Relaxed structures: Pm-3n V3Si(100) on Fm-3m TaN(100)

4 cells of V3Si(100) on 9 of TaN(100), with [001] along [011]; the film is strained by −0.4% and −0.4% in the plane and +0.4% along its normal. The learned potential PET-MAD placed the film on the substrate, for up to three pairs of terminations. DFT then relaxed up to 6 Å on each side of the interface, with the rest of the substrate held and the rest of the film rigid, and the same atoms of each slab alone.

The interface (54 N, 20 Si, 54 Ta and 60 V atoms), relaxed in r2SCAN+rVV10:
188
Lattice="9.3095 0 0 0 9.3095 0 0 0 38.4" pbc="T T F"
N 2.826 3.003 7.5
N 5.929 3.003 7.5
N 9.032 3.003 7.5
N 2.826 6.106 7.5
N 5.929 6.106 7.5
N 9.032 6.106 7.5
N 2.826 9.209 7.5
N 5.929 9.209 7.5
N 9.032 9.209 7.5
Ta 1.272 1.448 7.861
Ta 4.376 1.448 7.861
Ta 7.479 1.448 7.861
Ta 1.272 4.551 7.861
Ta 4.376 4.551 7.861
Ta 7.479 4.551 7.861
Ta 1.272 7.654 7.861
Ta 4.376 7.654 7.861
Ta 7.479 7.654 7.861
Ta 2.865 3.025 9.787
Ta 5.969 3.025 9.787
Ta 9.072 3.025 9.787
Ta 2.865 6.128 9.787
Ta 5.969 6.128 9.787
Ta 9.072 6.128 9.787
Ta 2.865 9.231 9.787
Ta 5.969 9.231 9.787
Ta 9.072 9.231 9.787
N 1.314 1.476 10.038
N 4.418 1.476 10.038
N 7.521 1.476 10.038
N 1.314 4.58 10.038
N 4.418 4.58 10.038
N 7.521 4.58 10.038
N 1.314 7.683 10.038
N 4.418 7.683 10.038
N 7.521 7.683 10.038
N 2.802 3.011 12.041
N 5.905 3.011 12.041
N 9.009 3.011 12.041
N 2.802 6.114 12.041
N 5.905 6.114 12.041
N 9.009 6.114 12.041
N 2.802 9.217 12.041
N 5.905 9.217 12.041
N 9.009 9.217 12.041
Ta 1.259 1.462 12.252
Ta 4.362 1.462 12.252
Ta 7.465 1.462 12.252
Ta 1.259 4.565 12.252
Ta 4.362 4.565 12.252
Ta 7.465 4.565 12.252
Ta 1.259 7.668 12.252
Ta 4.362 7.668 12.252
Ta 7.465 7.668 12.252
Ta 6.003 0.097 14.237
Ta 2.804 3.053 14.226
Ta 5.958 2.804 14.257
Ta 9.095 3.215 14.282
N 7.285 4.528 14.338
Ta 9.013 6.006 14.312
Ta 3.058 6.119 14.255
N 7.507 7.714 14.347
N 4.408 7.917 14.347
Ta 2.65 9.226 14.296
Ta 9.236 9.177 14.287
N 4.221 1.415 14.397
N 7.76 1.483 14.359
N 4.505 4.41 14.398
Ta 5.853 6.172 14.406
N 1.333 7.44 14.402
N 1.233 1.616 14.488
N 1.445 4.698 14.483
Ta 7.567 4.651 16.443
Ta 4.442 7.584 16.445
N 5.978 9.124 16.436
Ta 4.516 1.468 16.52
Ta 7.401 1.485 16.462
N 9.012 3.014 16.509
N 2.902 3.067 16.509
N 5.966 3.153 16.458
Ta 4.423 4.69 16.503
Ta 7.472 7.559 16.457
Ta 1.329 7.781 16.505
N 2.956 9.23 16.517
N 8.978 9.214 16.504
Ta 1.304 1.478 16.646
Ta 1.244 4.569 16.617
N 2.792 6.14 16.578
N 9.147 6.186 16.616
N 5.98 6.086 16.715
Ta 5.963 0.073 18.648
N 4.313 1.489 18.641
N 7.612 1.472 18.582
N 4.426 4.527 18.614
N 7.501 4.538 18.588
N 4.451 7.73 18.586
N 7.492 7.729 18.591
Ta 2.708 0.087 18.721
Ta 9.222 0.079 18.713
Ta 2.706 2.861 18.721
Ta 5.97 2.877 18.66
Ta 9.212 2.864 18.725
N 1.31 7.622 18.691
N 1.317 4.661 18.751
Ta 8.948 6.141 18.898
Ta 2.99 6.157 18.876
Ta 5.959 6.131 19.225
N 1.306 1.473 19.644
V 4.175 4.004 20.5
V 7.756 4.014 20.495
V 4.19 8.272 20.484
V 7.747 8.27 20.49
V 1.318 4.872 20.791
V 1.315 7.416 20.787
V 1.317 0.36 21.511
V 1.316 2.604 21.511
Si 3.51 6.145 21.607
Si 8.433 6.145 21.614
Si 3.695 1.491 21.683
Si 8.243 1.49 21.668
V 5.968 0.326 21.783
V 5.969 2.656 21.794
V 5.968 4.986 21.836
V 5.967 7.296 21.838
V 3.614 3.846 22.769
V 8.328 3.847 22.765
V 3.614 8.444 22.762
V 8.324 8.442 22.763
V 0.168 1.49 23.93
V 2.459 1.49 23.936
Si 1.315 3.799 23.924
Si 1.315 8.491 23.926
V 4.788 1.491 23.993
V 7.155 1.491 23.987
V 0.146 6.146 23.965
V 2.485 6.146 23.96
V 4.751 6.147 23.973
V 7.187 6.146 23.973
Si 5.971 3.807 24.057
Si 5.97 8.486 24.053
V 3.608 3.826 25.106
V 8.33 3.827 25.106
V 3.61 8.464 25.106
V 8.328 8.464 25.106
V 1.315 0.323 26.314
V 5.97 0.323 26.314
Si 3.644 1.491 26.313
Si 8.298 1.491 26.313
V 1.315 2.658 26.312
V 5.97 2.658 26.312
V 1.315 4.978 26.314
V 5.97 4.978 26.314
Si 3.644 6.146 26.313
Si 8.298 6.146 26.313
V 1.315 7.312 26.312
V 5.97 7.312 26.312
V 3.644 3.819 27.493
V 8.299 3.819 27.493
V 3.644 8.473 27.493
V 8.299 8.473 27.493
V 0.162 1.49 28.625
V 2.471 1.491 28.62
V 4.816 1.49 28.625
V 7.126 1.491 28.62
Si 1.315 3.818 28.595
Si 5.97 3.818 28.595
V 0.162 6.145 28.625
V 2.471 6.145 28.62
V 4.816 6.145 28.625
V 7.126 6.145 28.62
Si 1.315 8.473 28.595
Si 5.97 8.473 28.595
V 3.644 3.82 29.91
V 8.299 3.82 29.91
V 3.644 8.474 29.91
V 8.299 8.474 29.91
V 1.314 0.206 30.877
V 5.969 0.206 30.877
Si 3.641 1.492 30.898
Si 8.296 1.492 30.898
V 1.315 2.776 30.876
V 5.969 2.776 30.876
V 1.314 4.861 30.877
V 5.969 4.861 30.877
Si 3.641 6.147 30.898
Si 8.296 6.147 30.898
V 1.315 7.431 30.876
V 5.969 7.431 30.876

The strained slab of Pm-3n V3Si(100) alone (20 Si and 60 V atoms), relaxed in r2SCAN+rVV10:
80
Lattice="9.3095 0 0 0 9.3095 0 0 0 24" pbc="T T F"
V 3.608 3.81 6.822
V 8.257 3.81 6.821
V 3.603 8.466 6.822
V 8.263 8.465 6.822
Si 3.606 1.484 7.908
Si 8.261 1.484 7.908
Si 3.606 6.138 7.908
Si 8.261 6.138 7.908
V 1.28 0.289 7.979
V 5.934 0.289 7.979
V 1.279 2.678 7.979
V 5.934 2.678 7.979
V 1.28 4.944 7.979
V 5.934 4.944 7.979
V 1.279 7.332 7.98
V 5.934 7.333 7.979
V 3.607 3.811 8.972
V 8.262 3.811 8.972
V 3.608 8.466 8.972
V 8.262 8.466 8.972
V 0.113 1.484 10.239
V 2.447 1.484 10.239
V 4.767 1.484 10.239
V 7.102 1.484 10.239
V 0.113 6.139 10.239
V 2.447 6.139 10.239
V 4.767 6.139 10.239
V 7.102 6.139 10.239
Si 1.28 3.811 10.274
Si 5.935 3.811 10.274
Si 1.28 8.466 10.274
Si 5.935 8.466 10.274
V 3.607 3.811 11.421
V 8.262 3.811 11.421
V 3.607 8.466 11.421
V 8.262 8.466 11.421
V 1.279 0.316 12.581
V 5.934 0.316 12.581
Si 3.608 1.484 12.58
Si 8.262 1.484 12.58
V 1.279 2.65 12.579
V 5.934 2.65 12.579
V 1.279 4.971 12.581
V 5.934 4.971 12.581
Si 3.608 6.139 12.58
Si 8.262 6.139 12.58
V 1.279 7.305 12.579
V 5.934 7.305 12.579
V 3.608 3.811 13.76
V 8.263 3.811 13.76
V 3.608 8.466 13.76
V 8.263 8.466 13.76
V 0.126 1.483 14.892
V 2.435 1.483 14.887
V 4.78 1.483 14.892
V 7.09 1.483 14.887
Si 1.279 3.811 14.862
Si 5.934 3.811 14.862
V 0.126 6.138 14.892
V 2.435 6.138 14.887
V 4.78 6.138 14.892
V 7.09 6.138 14.887
Si 1.279 8.465 14.862
Si 5.934 8.465 14.862
V 3.608 3.812 16.177
V 8.263 3.812 16.177
V 3.608 8.467 16.177
V 8.263 8.467 16.177
V 1.278 0.199 17.144
V 5.933 0.199 17.144
V 1.278 2.769 17.143
V 5.933 2.769 17.143
V 1.278 4.853 17.144
V 5.933 4.853 17.144
V 1.278 7.424 17.143
V 5.933 7.424 17.143
Si 3.605 1.485 17.164
Si 8.26 1.485 17.164
Si 3.605 6.139 17.164
Si 8.26 6.139 17.164

The strained slab of Pm-3n V3Si(100) alone (20 Si and 60 V atoms), relaxed in r2SCAN+rVV10:
80
Lattice="9.3095 0 0 0 9.3095 0 0 0 24" pbc="T T F"
Si 3.4 0.026 6.768
Si 8.055 0.027 6.767
V 2.162 2.354 6.839
V 4.629 2.354 6.836
V 6.826 2.354 6.836
V 9.294 2.354 6.839
Si 3.4 4.681 6.767
Si 8.055 4.681 6.768
V 2.171 7.008 6.836
V 4.638 7.008 6.839
V 6.818 7.008 6.839
V 9.285 7.008 6.836
V 1.073 0.024 7.745
V 5.728 0.028 7.745
V 1.073 4.683 7.745
V 5.728 4.679 7.745
V 3.401 1.181 9.072
V 8.055 1.181 9.072
Si 1.073 2.354 9.12
Si 5.728 2.354 9.116
V 3.401 3.527 9.072
V 8.055 3.527 9.072
V 3.4 5.835 9.072
V 8.055 5.835 9.072
Si 1.073 7.008 9.116
Si 5.728 7.008 9.119
V 3.401 8.182 9.072
V 8.056 8.182 9.072
V 1.073 0.025 10.244
V 5.728 0.028 10.244
V 1.073 4.682 10.244
V 5.728 4.68 10.244
Si 3.401 0.026 11.405
Si 8.055 0.026 11.405
V 2.24 2.354 11.406
V 4.561 2.354 11.406
V 6.894 2.354 11.406
V 9.215 2.354 11.406
Si 3.401 4.681 11.405
Si 8.055 4.681 11.405
V 2.239 7.009 11.407
V 4.561 7.008 11.405
V 6.895 7.009 11.406
V 9.216 7.009 11.406
V 1.074 0.027 12.575
V 5.729 0.027 12.575
V 1.074 4.682 12.575
V 5.729 4.682 12.575
V 3.399 1.195 13.744
V 8.054 1.195 13.744
Si 1.071 2.354 13.717
Si 5.726 2.354 13.717
V 3.398 3.512 13.742
V 8.053 3.512 13.742
V 3.399 5.85 13.744
V 8.054 5.85 13.744
Si 1.071 7.009 13.717
Si 5.726 7.009 13.717
V 3.398 8.166 13.742
V 8.053 8.166 13.742
V 1.072 0.028 15.016
V 5.727 0.028 15.016
V 1.072 4.682 15.016
V 5.727 4.682 15.016
V 2.178 2.354 16.026
V 4.622 2.353 16.028
V 6.833 2.354 16.026
V 9.276 2.353 16.028
V 2.178 7.009 16.026
V 4.622 7.007 16.028
V 6.833 7.009 16.026
V 9.276 7.007 16.028
Si 3.399 0.028 16.069
Si 8.053 0.028 16.069
Si 3.399 4.683 16.069
Si 8.053 4.683 16.069
V 1.069 0.029 17.169
V 5.724 0.029 17.169
V 1.069 4.684 17.169
V 5.724 4.684 17.169
